Relaxed structures: Pbcm CaNb2O4(100) on I-42d CuGaSe2(101)

1 cell of CaNb2O4(100) on 2 of CuGaSe2(101), with [001] along [010]; the film is strained by +4.2% and −4.1% in the plane and +0.5% along its normal. The learned potential PET-MAD placed the film on the substrate, for up to three pairs of terminations. DFT then relaxed up to 6 Å on each side of the interface, with the rest of the substrate held and the rest of the film rigid, and the same atoms of each slab alone.

The interface (20 Ca, 20 Cu, 20 Ga, 40 Nb, 80 O and 40 Se atoms), relaxed in r2SCAN+rVV10:
220
Lattice="5.5943 0 0 0 12.3769 0 0 0 64.8" pbc="T T F"
Se 3.815 1.667 6.519
Se 1.018 7.855 6.519
Cu 5.514 0.382 7.21
Cu 2.717 6.571 7.21
Cu 5.272 2.949 7.805
Cu 2.475 9.137 7.805
Se 4.3 5.226 8.102
Se 1.503 11.415 8.102
Ga 2.882 1.01 8.611
Ga 0.085 7.199 8.611
Se 1.42 2.841 9.356
Se 4.217 9.029 9.356
Ga 2.802 4.752 9.953
Ga 0.004 10.941 9.953
Se 4.192 0.419 10.591
Se 1.395 6.607 10.591
Cu 5.589 2.265 11.195
Cu 2.792 8.454 11.195
Se 4.217 4.126 11.818
Se 1.42 10.314 11.818
Cu 0 5.989 12.442
Cu 2.797 12.177 12.442
Se 1.399 1.654 13.046
Se 4.196 7.842 13.046
Ga 2.797 3.527 13.689
Ga 0 9.715 13.689
Se 1.377 5.39 14.313
Se 4.174 11.579 14.313
Ga 0 1.065 14.937
Ga 2.797 7.253 14.937
Se 4.196 2.938 15.58
Se 1.399 9.126 15.58
Cu 0 4.791 16.184
Cu 2.797 10.98 16.184
Se 1.42 0.466 16.808
Se 4.217 6.654 16.808
Cu 2.797 2.329 17.432
Cu 0 8.518 17.432
Se 1.399 4.183 18.037
Se 4.196 10.371 18.037
Ga 2.797 6.055 18.68
Ga 0 12.244 18.68
Se 4.174 1.73 19.303
Se 1.377 7.919 19.303
Ga 0 3.593 19.927
Ga 2.797 9.782 19.927
Se 4.196 5.466 20.57
Se 1.399 11.655 20.57
Cu 2.797 1.131 21.175
Cu 0 7.32 21.175
Se 1.42 2.994 21.799
Se 4.217 9.183 21.799
Cu 2.797 4.858 22.422
Cu 0 11.046 22.422
Se 4.196 0.523 23.027
Se 1.399 6.711 23.027
Ga 0 2.396 23.67
Ga 2.797 8.584 23.67
Se 4.174 4.259 24.294
Se 1.377 10.447 24.294
Ga 0 6.122 24.917
Ga 2.797 12.31 24.917
Se 1.36 1.758 25.583
Se 4.223 8.01 25.574
Cu 2.833 3.547 26.163
Cu 0.017 9.894 26.194
Se 1.468 5.497 26.652
Se 4.198 11.7 26.847
Cu 2.65 7.462 27.281
Cu 0.096 1.13 27.564
Se 4.115 2.879 28.067
Se 1.4 9.274 28.064
Ga 5.444 4.784 28.261
Ga 2.817 11.152 28.818
Se 4.137 6.717 29.214
Se 1.421 0.57 29.474
Se 1.462 4.52 29.981
Ga 0.071 8.613 29.997
Ga 3.149 2.172 30.505
Se 4.225 10.41 30.691
Nb 0.199 6.195 31.518
Nb 2.994 6.163 31.559
O 1.666 7.475 32.286
O 4.365 4.981 32.371
O 4.361 7.527 32.37
O 1.612 4.998 32.589
Ca 4.326 9.574 33.67
Ca 1.62 3.072 33.837
Nb 4.385 6.291 34.053
Nb 1.593 6.356 34.078
O 0.183 11.144 34.84
O 2.974 11.142 34.845
O 0.187 1.521 34.851
O 2.995 1.519 34.862
O 0.207 4.976 34.919
O 2.974 4.979 34.929
O 0.168 7.71 34.857
O 3.008 7.704 34.869
Nb 4.383 0.104 35.582
Nb 1.585 0.173 35.585
Ca 1.565 9.421 35.821
Ca 4.399 3.258 35.852
Nb 0.188 6.352 36.585
Nb 2.989 6.353 36.592
O 4.384 1.417 37.269
O 1.586 1.459 37.318
O 4.384 11.23 37.325
O 1.585 11.265 37.274
O 4.386 5.01 37.413
O 1.586 7.691 37.408
O 1.587 5.052 37.457
O 4.386 7.653 37.455
Nb 0.188 0.159 38.161
Nb 2.985 0.159 38.161
Ca 1.586 3.213 38.87
Ca 4.384 9.479 38.873
Nb 4.384 6.306 39.091
Nb 1.587 6.388 39.091
O 0.164 1.533 39.854
O 3.006 1.532 39.853
O 0.21 4.973 39.943
O 2.964 4.973 39.942
O 0.165 7.723 39.938
O 3.007 7.723 39.937
O 0.211 11.162 39.858
O 2.965 11.162 39.858
Nb 4.384 0.117 40.704
Nb 1.586 0.2 40.705
Ca 4.385 3.29 40.925
Ca 1.586 9.403 40.923
Nb 0.188 6.347 41.634
Nb 2.985 6.347 41.634
O 1.586 1.487 42.395
O 4.381 1.453 42.356
O 1.588 11.24 42.365
O 4.385 11.208 42.401
O 4.385 5.019 42.475
O 1.588 5.051 42.511
O 4.382 7.644 42.51
O 1.585 7.675 42.471
Nb 0.188 0.159 43.236
Nb 2.985 0.159 43.236
Ca 1.586 3.213 43.945
Ca 4.384 9.479 43.948
Nb 4.384 6.306 44.166
Nb 1.587 6.388 44.166
O 0.164 1.533 44.929
O 3.006 1.532 44.928
O 0.211 11.162 44.933
O 2.965 11.162 44.933
O 0.21 4.973 45.018
O 2.964 4.973 45.017
O 0.165 7.723 45.013
O 3.007 7.723 45.013
Nb 4.384 0.117 45.78
Nb 1.586 0.2 45.78
Ca 4.385 3.29 46
Ca 1.586 9.403 45.998
Nb 0.188 6.347 46.709
Nb 2.985 6.347 46.709
O 4.381 1.453 47.432
O 1.588 11.24 47.44
O 1.586 1.487 47.47
O 1.585 7.675 47.546
O 4.385 11.208 47.476
O 4.385 5.019 47.55
O 1.588 5.051 47.586
O 4.382 7.644 47.585
Nb 0.188 0.159 48.312
Nb 2.985 0.159 48.312
Ca 1.586 3.213 49.02
Ca 4.384 9.479 49.024
Nb 4.384 6.306 49.241
Nb 1.587 6.388 49.241
O 0.164 1.533 50.004
O 3.006 1.532 50.003
O 0.211 11.162 50.008
O 2.965 11.162 50.008
O 0.21 4.973 50.093
O 2.964 4.973 50.092
O 0.165 7.723 50.088
O 3.007 7.723 50.087
Nb 4.384 0.117 50.855
Nb 1.586 0.2 50.855
Ca 4.385 3.29 51.075
Ca 1.586 9.403 51.073
Nb 0.188 6.347 51.784
Nb 2.985 6.347 51.784
O 1.584 1.488 52.531
O 4.382 1.455 52.509
O 1.587 11.239 52.514
O 4.383 11.206 52.533
O 4.386 5.03 52.633
O 1.587 7.665 52.632
O 1.589 5.063 52.652
O 4.385 7.631 52.651
Nb 0.186 0.159 53.366
Nb 2.983 0.16 53.366
Ca 1.585 3.249 54.065
Ca 4.382 9.447 54.069
Nb 4.384 6.311 54.319
Nb 1.587 6.387 54.319
O 0.167 1.529 55.055
O 3 1.53 55.055
O 0.198 4.963 55.086
O 2.975 4.966 55.086
O 0.176 7.732 55.088
O 2.992 7.737 55.086
O 0.203 11.172 55.062
O 2.966 11.171 55.06
Nb 4.381 0.134 55.894
Nb 1.584 0.189 55.893
Ca 4.382 3.332 55.973
Ca 1.586 9.365 55.977
O 1.581 1.462 57.615
O 4.379 1.512 57.593
O 1.583 11.191 57.595
O 4.379 11.238 57.622
Nb 0.185 0.165 58.333
Nb 2.981 0.166 58.333

The strained slab of Pbcm CaNb2O4(100) alone (20 Ca, 40 Nb and 80 O atoms), relaxed in r2SCAN+rVV10:
140
Lattice="5.5943 0 0 0 12.3769 0 0 0 40.32" pbc="T T F"
Nb 0.206 6.312 6.775
Nb 3.003 6.312 6.775
O 4.401 5.016 7.513
O 1.604 7.608 7.515
O 1.604 4.97 7.554
O 4.401 7.654 7.555
Ca 1.604 3.186 9.118
Ca 4.401 9.435 9.119
Nb 1.604 6.344 9.23
Nb 4.401 6.278 9.23
O 0.201 1.502 10.032
O 3.007 1.502 10.032
O 0.21 11.119 10.032
O 2.998 11.119 10.032
O 0.229 4.932 10.084
O 2.98 4.932 10.084
O 0.182 7.689 10.085
O 3.026 7.689 10.085
Nb 4.401 0.089 10.773
Nb 1.604 0.156 10.772
Ca 4.401 3.237 11.046
Ca 1.604 9.384 11.047
Nb 0.206 6.31 11.769
Nb 3.003 6.31 11.769
O 1.604 1.427 12.503
O 4.401 1.387 12.458
O 1.604 11.235 12.458
O 4.401 11.194 12.504
O 1.604 5.01 12.637
O 4.402 4.972 12.595
O 1.604 7.649 12.594
O 4.402 7.611 12.637
Nb 0.206 0.123 13.348
Nb 3.002 0.122 13.348
Ca 1.604 3.177 14.056
Ca 4.402 9.443 14.06
Nb 4.402 6.27 14.277
Nb 1.604 6.352 14.278
O 0.181 1.497 15.04
O 3.023 1.496 15.04
O 0.228 11.126 15.044
O 2.982 11.126 15.044
O 0.227 4.936 15.129
O 2.982 4.937 15.128
O 0.183 7.687 15.125
O 3.024 7.687 15.124
Nb 4.401 0.081 15.891
Nb 1.603 0.163 15.891
Ca 4.402 3.254 16.111
Ca 1.604 9.367 16.109
Nb 0.206 6.311 16.82
Nb 3.003 6.311 16.82
O 4.399 1.417 17.543
O 1.603 1.451 17.582
O 1.606 11.204 17.551
O 4.403 11.171 17.587
O 1.606 5.015 17.698
O 4.403 4.983 17.662
O 1.603 7.639 17.657
O 4.4 7.608 17.697
Nb 0.206 0.123 18.423
Nb 3.002 0.122 18.423
Ca 1.604 3.177 19.131
Ca 4.402 9.443 19.135
Nb 4.402 6.27 19.352
Nb 1.604 6.352 19.353
O 0.181 1.497 20.115
O 3.023 1.496 20.115
O 0.228 11.126 20.119
O 2.982 11.126 20.119
O 0.227 4.936 20.204
O 2.982 4.937 20.203
O 0.183 7.687 20.2
O 3.024 7.687 20.199
Nb 4.401 0.081 20.966
Nb 1.603 0.163 20.966
Ca 4.402 3.254 21.186
Ca 1.604 9.367 21.184
Nb 0.206 6.311 21.895
Nb 3.003 6.311 21.895
O 4.399 1.417 22.618
O 1.606 11.204 22.626
O 1.603 1.451 22.657
O 4.403 4.983 22.737
O 1.603 7.639 22.732
O 4.403 11.171 22.662
O 1.606 5.015 22.773
O 4.4 7.608 22.772
Nb 0.206 0.123 23.498
Nb 3.002 0.122 23.498
Ca 1.604 3.177 24.206
Ca 4.402 9.443 24.21
Nb 4.402 6.27 24.427
Nb 1.604 6.352 24.428
O 0.181 1.497 25.19
O 3.023 1.496 25.19
O 0.228 11.126 25.194
O 2.982 11.126 25.194
O 0.227 4.936 25.279
O 2.982 4.937 25.279
O 0.183 7.687 25.275
O 3.024 7.687 25.274
Nb 4.401 0.081 26.041
Nb 1.603 0.163 26.041
Ca 4.402 3.254 26.261
Ca 1.604 9.367 26.259
Nb 0.206 6.311 26.97
Nb 3.003 6.311 26.97
O 4.399 1.419 27.696
O 1.602 1.452 27.717
O 1.604 11.202 27.701
O 4.401 11.169 27.72
O 1.607 5.027 27.838
O 4.404 4.994 27.82
O 1.604 7.629 27.818
O 4.402 7.595 27.837
Nb 0.204 0.123 28.553
Nb 3.001 0.124 28.553
Ca 1.602 3.213 29.252
Ca 4.4 9.411 29.255
Nb 4.402 6.275 29.505
Nb 1.605 6.351 29.506
O 0.184 1.493 30.242
O 3.017 1.493 30.242
O 0.221 11.135 30.249
O 2.983 11.135 30.247
O 0.216 4.927 30.272
O 2.992 4.93 30.273
O 0.194 7.696 30.275
O 3.01 7.701 30.272
Nb 4.398 0.098 31.08
Nb 1.602 0.152 31.079
Ca 4.4 3.296 31.159
Ca 1.603 9.329 31.164
O 1.599 1.426 32.802
O 4.397 1.476 32.78
O 1.601 11.155 32.782
O 4.397 11.202 32.809
Nb 0.203 0.129 33.519
Nb 2.999 0.13 33.52

The interface (20 Ca, 20 Cu, 20 Ga, 40 Nb, 80 O and 40 Se atoms), relaxed in r2SCAN+rVV10:
220
Lattice="5.5943 0 0 0 12.3769 0 0 0 64.8" pbc="T T F"
Se 3.815 1.667 6.538
Se 1.018 7.855 6.538
Cu 5.514 0.382 7.229
Cu 2.717 6.571 7.229
Cu 5.272 2.949 7.824
Cu 2.475 9.137 7.824
Se 4.3 5.226 8.122
Se 1.503 11.415 8.122
Ga 2.882 1.01 8.63
Ga 0.085 7.199 8.63
Se 1.42 2.841 9.375
Se 4.217 9.029 9.375
Ga 2.802 4.752 9.972
Ga 0.004 10.941 9.972
Se 4.192 0.419 10.61
Se 1.395 6.607 10.61
Cu 5.589 2.265 11.213
Cu 2.792 8.454 11.213
Se 4.217 4.126 11.837
Se 1.42 10.314 11.837
Cu 0 5.989 12.461
Cu 2.797 12.177 12.461
Se 1.399 1.654 13.065
Se 4.196 7.842 13.065
Ga 2.797 3.527 13.708
Ga 0 9.715 13.708
Se 1.377 5.39 14.332
Se 4.174 11.579 14.332
Ga 0 1.065 14.956
Ga 2.797 7.253 14.956
Se 4.196 2.938 15.599
Se 1.399 9.126 15.599
Cu 0 4.791 16.203
Cu 2.797 10.98 16.203
Se 1.42 0.466 16.827
Se 4.217 6.654 16.827
Cu 2.797 2.329 17.451
Cu 0 8.518 17.451
Se 1.399 4.183 18.056
Se 4.196 10.371 18.056
Ga 2.797 6.055 18.699
Ga 0 12.244 18.699
Se 4.174 1.73 19.322
Se 1.377 7.919 19.322
Ga 0 3.593 19.946
Ga 2.797 9.782 19.946
Se 4.196 5.466 20.589
Se 1.399 11.655 20.589
Cu 2.797 1.131 21.194
Cu 0 7.32 21.194
Se 1.42 2.994 21.817
Se 4.217 9.183 21.817
Cu 2.797 4.858 22.441
Cu 0 11.046 22.441
Se 4.196 0.523 23.046
Se 1.399 6.711 23.046
Ga 0 2.396 23.689
Ga 2.797 8.584 23.689
Se 4.174 4.259 24.313
Se 1.377 10.447 24.313
Ga 0 6.122 24.936
Ga 2.797 12.31 24.936
Se 1.403 1.808 25.595
Se 4.141 7.934 25.599
Cu 5.57 9.758 26.137
Cu 2.77 3.706 26.173
Se 4.246 11.695 26.701
Se 1.391 5.518 26.86
Cu 5.45 1.274 27.344
Cu 2.89 7.319 27.613
Se 4.139 3.084 28.038
Se 1.298 9.074 27.994
Ga 2.666 10.934 28.331
Ga 5.562 4.939 28.794
Se 1.278 0.455 29.236
Se 4.247 6.776 29.508
Ga 2.84 2.391 29.994
Se 4.149 10.546 30.115
Ga 0.559 8.274 30.427
Se 1.368 4.214 30.644
Nb 2.935 0.074 31.551
Nb 0.052 12.348 31.584
O 1.437 1.341 32.363
O 4.38 1.363 32.387
O 1.492 11.156 32.385
O 4.283 11.206 32.646
Ca 0.188 3.205 33.251
Ca 2.832 9.437 33.312
Nb 1.479 0.137 34.07
Nb 4.282 0.175 34.133
O 0.074 5.061 34.772
O 2.87 7.639 34.766
O 0.103 1.504 34.879
O 2.858 1.469 34.926
O 2.866 5.04 34.858
O 0.072 7.669 34.856
O 2.866 11.206 34.921
O 0.085 11.263 34.98
Nb 1.469 6.353 35.533
Nb 4.27 6.351 35.532
Ca 2.876 3.342 36.323
Ca 0.069 9.376 36.328
Nb 2.869 0.149 36.598
Nb 0.082 0.216 36.604
O 1.452 5.031 37.313
O 4.29 5.03 37.313
O 1.492 7.703 37.306
O 4.247 7.703 37.306
O 1.493 1.56 37.434
O 4.254 1.558 37.431
O 1.457 11.183 37.441
O 4.287 11.188 37.44
Nb 2.872 6.329 38.176
Nb 0.074 6.411 38.176
Ca 0.074 3.238 38.394
Ca 2.872 9.502 38.396
Nb 1.473 0.182 39.105
Nb 4.27 0.182 39.105
O 0.076 5.074 39.836
O 2.869 7.665 39.828
O 0.073 1.51 39.942
O 2.873 5.042 39.872
O 0.073 7.699 39.867
O 2.873 11.231 39.947
O 2.87 1.479 39.981
O 0.076 11.263 39.982
Nb 1.473 6.37 40.708
Nb 4.27 6.371 40.708
Ca 2.872 3.314 41.42
Ca 0.074 9.425 41.416
Nb 2.872 0.141 41.637
Nb 0.075 0.223 41.638
O 1.452 4.997 42.404
O 4.293 4.997 42.404
O 1.494 7.744 42.399
O 4.246 7.745 42.4
O 1.495 1.558 42.484
O 4.248 1.558 42.485
O 1.452 11.184 42.488
O 4.292 11.184 42.489
Nb 2.872 6.329 43.251
Nb 0.074 6.411 43.251
Ca 0.074 3.238 43.469
Ca 2.872 9.502 43.471
Nb 1.473 0.182 44.18
Nb 4.27 0.182 44.18
O 2.873 5.042 44.947
O 0.076 5.074 44.911
O 0.073 7.699 44.942
O 2.869 7.665 44.903
O 0.073 1.51 45.017
O 2.873 11.231 45.022
O 2.87 1.479 45.057
O 0.076 11.263 45.057
Nb 1.473 6.37 45.783
Nb 4.27 6.371 45.783
Ca 2.872 3.314 46.495
Ca 0.074 9.425 46.491
Nb 2.872 0.141 46.712
Nb 0.075 0.223 46.713
O 1.452 4.997 47.479
O 4.293 4.997 47.479
O 1.494 7.744 47.474
O 4.246 7.745 47.475
O 1.495 1.558 47.559
O 4.248 1.558 47.56
O 1.452 11.184 47.563
O 4.292 11.184 47.564
Nb 2.872 6.329 48.326
Nb 0.074 6.411 48.326
Ca 0.074 3.238 48.544
Ca 2.872 9.502 48.546
Nb 1.473 0.182 49.255
Nb 4.27 0.182 49.255
O 2.873 5.042 50.022
O 0.076 5.074 49.986
O 0.073 7.699 50.017
O 2.869 7.665 49.978
O 0.073 1.51 50.092
O 2.87 1.479 50.132
O 2.873 11.231 50.097
O 0.076 11.263 50.133
Nb 1.473 6.37 50.858
Nb 4.27 6.371 50.858
Ca 2.872 3.314 51.57
Ca 0.074 9.425 51.566
Nb 2.872 0.141 51.787
Nb 0.075 0.223 51.788
O 1.458 4.999 52.536
O 4.285 4.999 52.536
O 1.487 7.745 52.533
O 4.253 7.745 52.532
O 1.493 1.537 52.643
O 4.251 1.536 52.643
O 1.455 11.207 52.644
O 4.292 11.207 52.645
Nb 2.87 6.346 53.363
Nb 0.073 6.398 53.363
Ca 0.074 3.204 53.613
Ca 2.873 9.54 53.612
Nb 1.473 0.185 54.371
Nb 4.269 0.185 54.371
O 0.072 5.072 55.032
O 2.869 5.056 55.031
O 0.071 7.689 55.027
O 2.868 7.672 55.027
O 0.072 1.51 55.094
O 2.869 11.237 55.092
O 2.869 1.486 55.165
O 0.074 11.261 55.163
Nb 1.47 6.373 55.869
Nb 4.268 6.373 55.869
Ca 2.866 3.345 56.461
Ca 0.078 9.402 56.453
O 1.508 5.001 57.578
O 4.23 5.002 57.578
O 1.432 7.745 57.572
O 4.304 7.745 57.572
Nb 0.071 6.343 58.306
Nb 2.869 6.408 58.307

The strained slab of Pbcm CaNb2O4(100) alone (20 Ca, 40 Nb and 80 O atoms), relaxed in r2SCAN+rVV10:
140
Lattice="5.5943 0 0 0 12.3769 0 0 0 40.32" pbc="T T F"
Nb 0.047 0.129 6.807
Nb 2.844 0.196 6.807
O 1.407 1.519 7.557
O 4.281 1.519 7.557
O 1.484 11.183 7.557
O 4.204 11.183 7.557
Ca 0.046 3.166 8.648
Ca 2.843 9.535 8.648
Nb 1.446 0.162 9.26
Nb 4.243 0.162 9.26
O 0.048 5.045 9.938
O 2.845 7.656 9.938
O 2.845 5.02 10.026
O 0.048 7.681 10.026
O 0.047 1.484 10.094
O 2.845 1.46 10.12
O 0.047 11.241 10.12
O 2.844 11.216 10.093
Nb 1.446 6.35 10.732
Nb 4.243 6.351 10.732
Ca 2.844 3.35 11.526
Ca 0.048 9.351 11.527
Nb 2.845 0.138 11.776
Nb 0.047 0.186 11.776
O 1.424 5.007 12.49
O 4.265 5.006 12.49
O 1.468 7.694 12.489
O 4.221 7.694 12.489
O 1.46 1.533 12.606
O 4.229 1.533 12.606
O 1.432 11.168 12.607
O 4.257 11.168 12.607
Nb 2.845 6.31 13.355
Nb 0.047 6.392 13.356
Ca 0.047 3.218 13.574
Ca 2.846 9.483 13.576
Nb 1.446 0.162 14.284
Nb 4.243 0.163 14.284
O 0.049 5.055 15.015
O 2.842 7.645 15.007
O 0.047 7.679 15.046
O 0.046 1.491 15.122
O 2.846 5.023 15.052
O 2.846 11.211 15.126
O 2.843 1.459 15.161
O 0.049 11.243 15.162
Nb 1.446 6.351 15.887
Nb 4.243 6.351 15.887
Ca 2.845 3.295 16.599
Ca 0.047 9.405 16.596
Nb 2.845 0.121 16.817
Nb 0.048 0.204 16.817
O 1.426 4.978 17.584
O 4.266 4.978 17.584
O 1.467 7.724 17.579
O 4.219 7.725 17.579
O 1.468 1.538 17.663
O 4.221 1.538 17.664
O 1.425 11.165 17.668
O 4.265 11.165 17.669
Nb 2.845 6.31 18.43
Nb 0.047 6.392 18.431
Ca 0.047 3.218 18.649
Ca 2.846 9.483 18.651
Nb 1.446 0.162 19.36
Nb 4.243 0.163 19.36
O 2.846 5.023 20.127
O 0.049 5.055 20.09
O 2.842 7.645 20.082
O 0.047 7.679 20.121
O 0.046 1.491 20.197
O 2.843 1.459 20.236
O 0.049 11.243 20.237
O 2.846 11.211 20.201
Nb 1.446 6.351 20.962
Nb 4.243 6.351 20.962
Ca 2.845 3.295 21.674
Ca 0.047 9.405 21.67
Nb 2.845 0.121 21.892
Nb 0.048 0.204 21.892
O 1.468 1.538 22.738
O 4.221 1.538 22.739
O 1.426 4.978 22.659
O 4.266 4.978 22.659
O 1.467 7.724 22.654
O 4.219 7.725 22.655
O 1.425 11.165 22.743
O 4.265 11.165 22.744
Nb 2.845 6.31 23.505
Nb 0.047 6.392 23.506
Ca 0.047 3.218 23.724
Ca 2.846 9.483 23.726
Nb 1.446 0.162 24.435
Nb 4.243 0.163 24.435
O 2.846 5.023 25.202
O 0.049 5.055 25.166
O 2.842 7.645 25.157
O 0.047 7.679 25.196
O 0.046 1.491 25.272
O 2.843 1.459 25.311
O 0.049 11.243 25.312
O 2.846 11.211 25.276
Nb 1.446 6.351 26.037
Nb 4.243 6.351 26.037
Ca 2.845 3.295 26.749
Ca 0.047 9.405 26.745
Nb 2.845 0.121 26.967
Nb 0.048 0.204 26.967
O 1.432 4.979 27.716
O 4.259 4.98 27.716
O 1.461 7.725 27.713
O 4.226 7.725 27.712
O 1.467 1.517 27.823
O 4.224 1.517 27.823
O 1.429 11.187 27.823
O 4.266 11.188 27.825
Nb 2.843 6.327 28.542
Nb 0.046 6.378 28.542
Ca 0.047 3.184 28.792
Ca 2.846 9.521 28.791
Nb 1.446 0.166 29.55
Nb 4.243 0.166 29.551
O 2.842 5.037 30.211
O 0.046 5.053 30.212
O 0.044 7.669 30.206
O 2.841 7.652 30.206
O 0.045 1.491 30.273
O 2.842 1.466 30.344
O 0.047 11.242 30.342
O 2.842 11.217 30.272
Nb 1.444 6.353 31.048
Nb 4.241 6.353 31.048
Ca 2.839 3.325 31.641
Ca 0.051 9.382 31.632
O 1.481 4.982 32.757
O 4.203 4.982 32.757
O 1.405 7.725 32.751
O 4.277 7.725 32.752
Nb 0.045 6.323 33.486
Nb 2.842 6.389 33.486

The interface (20 Ca, 20 Cu, 20 Ga, 40 Nb, 80 O and 40 Se atoms), relaxed in r2SCAN+rVV10:
220
Lattice="5.5943 0 0 0 12.3769 0 0 0 67.2" pbc="T T F"
Se 4.212 5.305 7.68
Se 1.415 11.493 7.68
Se 1.314 2.914 8.691
Se 4.111 9.103 8.691
Ga 2.404 0.838 8.868
Ga 5.201 7.027 8.868
Ga 2.785 4.657 9.465
Ga 5.582 10.845 9.465
Se 4.281 0.423 10.244
Se 1.484 6.612 10.244
Cu 0.112 2.336 10.684
Cu 2.91 8.524 10.684
Se 4.198 4.105 11.381
Se 1.401 10.294 11.381
Cu 5.562 5.978 11.997
Cu 2.765 12.167 11.997
Se 1.393 1.666 12.616
Se 4.191 7.855 12.616
Ga 2.797 3.527 13.257
Ga 0 9.715 13.257
Se 1.377 5.39 13.88
Se 4.174 11.579 13.88
Ga 0 1.065 14.504
Ga 2.797 7.253 14.504
Se 4.196 2.938 15.147
Se 1.399 9.126 15.147
Cu 0 4.791 15.752
Cu 2.797 10.98 15.752
Se 1.42 0.466 16.375
Se 4.217 6.654 16.375
Cu 2.797 2.329 16.999
Cu 0 8.518 16.999
Se 1.399 4.183 17.604
Se 4.196 10.371 17.604
Ga 2.797 6.055 18.247
Ga 0 12.244 18.247
Se 4.174 1.73 18.871
Se 1.377 7.919 18.871
Ga 0 3.593 19.494
Ga 2.797 9.782 19.494
Se 4.196 5.466 20.137
Se 1.399 11.655 20.137
Cu 2.797 1.131 20.742
Cu 0 7.32 20.742
Se 1.42 2.994 21.366
Se 4.217 9.183 21.366
Cu 2.797 4.858 21.989
Cu 0 11.046 21.989
Se 4.196 0.523 22.594
Se 1.399 6.711 22.594
Ga 0 2.396 23.237
Ga 2.797 8.584 23.237
Se 4.174 4.259 23.861
Se 1.377 10.447 23.861
Ga 0 6.122 24.485
Ga 2.797 12.31 24.485
Se 1.399 1.806 25.128
Se 4.196 7.995 25.128
Cu 2.797 3.66 25.732
Cu 0 9.848 25.732
Se 1.42 5.523 26.356
Se 4.217 11.711 26.356
Cu 2.656 7.452 26.837
Cu 0.008 1.206 27.02
Se 1.429 9.337 27.513
Se 4.154 3.02 27.658
Ga 5.593 4.89 28.23
Ga 2.797 11.184 28.276
Se 4.19 6.824 28.525
Se 1.388 0.673 28.932
Ga 5.588 8.642 29.273
Ga 2.886 2.518 29.748
Se 1.416 4.473 30.233
Se 4.098 10.374 30.163
Cu 5.221 0.148 30.393
Cu 3.6 5.855 30.596
Cu 3.23 8.206 31.113
Cu 4.904 3.813 31.192
Se 0.866 8.117 31.394
Se 4.019 1.691 31.708
Nb 2.262 6.089 32.834
Nb 5.091 6.136 32.78
O 0.855 4.777 33.519
O 3.665 4.747 33.61
O 3.681 7.306 33.72
O 0.908 7.291 33.87
Ca 3.664 2.741 34.971
Ca 0.859 9.098 35.21
Nb 0.867 5.875 35.331
Nb 3.667 5.952 35.306
O 2.257 1.09 36.092
O 5.057 1.091 36.092
O 2.288 4.513 36.113
O 5.036 4.513 36.113
O 2.267 10.712 36.109
O 5.044 10.713 36.109
O 2.245 7.252 36.209
O 5.085 7.258 36.204
Nb 0.859 12.058 36.837
Nb 3.656 12.127 36.836
Ca 0.863 2.81 37.077
Ca 3.658 8.957 37.124
Nb 2.264 5.864 37.847
Nb 5.058 5.865 37.845
O 0.859 0.955 38.53
O 3.656 10.806 38.522
O 3.656 0.99 38.58
O 0.859 10.762 38.569
O 0.862 4.524 38.664
O 3.66 4.565 38.711
O 0.863 7.166 38.715
O 3.66 7.206 38.674
Nb 2.259 12.061 39.418
Nb 5.056 12.061 39.418
Ca 3.657 2.738 40.126
Ca 0.861 9.004 40.13
Nb 0.861 5.831 40.347
Nb 3.658 5.913 40.348
O 2.235 1.058 41.11
O 5.077 1.057 41.109
O 2.282 10.687 41.114
O 5.036 10.688 41.114
O 2.281 4.498 41.199
O 5.035 4.498 41.198
O 2.236 7.248 41.195
O 5.078 7.248 41.194
Nb 0.86 12.02 41.961
Nb 3.657 12.102 41.961
Ca 0.861 2.816 42.181
Ca 3.657 8.928 42.179
Nb 2.259 5.873 42.89
Nb 5.056 5.872 42.89
O 0.858 0.978 43.613
O 3.659 10.765 43.621
O 3.656 1.012 43.652
O 0.862 4.544 43.732
O 3.656 7.2 43.727
O 0.862 10.733 43.657
O 3.659 4.577 43.768
O 0.859 7.169 43.767
Nb 2.259 12.061 44.493
Nb 5.056 12.061 44.493
Ca 3.657 2.738 45.201
Ca 0.861 9.004 45.205
Nb 0.861 5.831 45.422
Nb 3.658 5.913 45.423
O 2.235 1.058 46.185
O 5.077 1.057 46.184
O 2.282 10.687 46.189
O 5.036 10.688 46.189
O 2.281 4.498 46.274
O 5.035 4.498 46.273
O 2.236 7.248 46.27
O 5.078 7.248 46.269
Nb 0.86 12.02 47.036
Nb 3.657 12.102 47.036
Ca 0.861 2.816 47.256
Ca 3.657 8.928 47.254
Nb 2.259 5.873 47.965
Nb 5.056 5.872 47.965
O 0.858 0.978 48.688
O 3.656 1.012 48.727
O 0.862 10.733 48.732
O 3.659 10.765 48.696
O 0.862 4.544 48.807
O 3.659 4.577 48.843
O 0.859 7.169 48.842
O 3.656 7.2 48.802
Nb 2.259 12.061 49.568
Nb 5.056 12.061 49.568
Ca 3.657 2.738 50.276
Ca 0.861 9.004 50.28
Nb 0.861 5.831 50.497
Nb 3.658 5.913 50.498
O 2.235 1.058 51.26
O 5.077 1.057 51.26
O 2.281 4.498 51.349
O 5.035 4.498 51.348
O 2.236 7.248 51.345
O 5.078 7.248 51.344
O 2.282 10.687 51.264
O 5.036 10.688 51.264
Nb 0.86 12.02 52.111
Nb 3.657 12.102 52.111
Ca 0.861 2.816 52.331
Ca 3.657 8.928 52.329
Nb 2.259 5.873 53.04
Nb 5.056 5.872 53.04
O 0.858 0.981 53.766
O 3.655 1.014 53.787
O 0.86 10.731 53.79
O 3.658 10.764 53.771
O 0.863 4.556 53.89
O 3.66 4.589 53.908
O 0.861 7.156 53.907
O 3.658 7.19 53.888
Nb 2.257 12.062 54.623
Nb 5.054 12.062 54.623
Ca 3.656 2.774 55.322
Ca 0.859 8.972 55.325
Nb 0.861 5.836 55.575
Nb 3.658 5.912 55.576
O 2.238 1.055 56.312
O 5.071 1.055 56.312
O 2.269 4.489 56.342
O 5.046 4.491 56.343
O 2.247 7.258 56.345
O 5.063 7.262 56.342
O 2.274 10.697 56.319
O 5.037 10.696 56.317
Nb 3.655 12.091 57.149
Ca 0.859 2.857 57.229
Ca 3.656 8.89 57.234
Nb 0.857 12.036 57.15
O 0.856 1.038 58.849
O 3.652 0.988 58.872
O 3.654 10.716 58.852
O 0.856 10.763 58.879
Nb 2.256 12.067 59.589
Nb 5.052 12.068 59.59
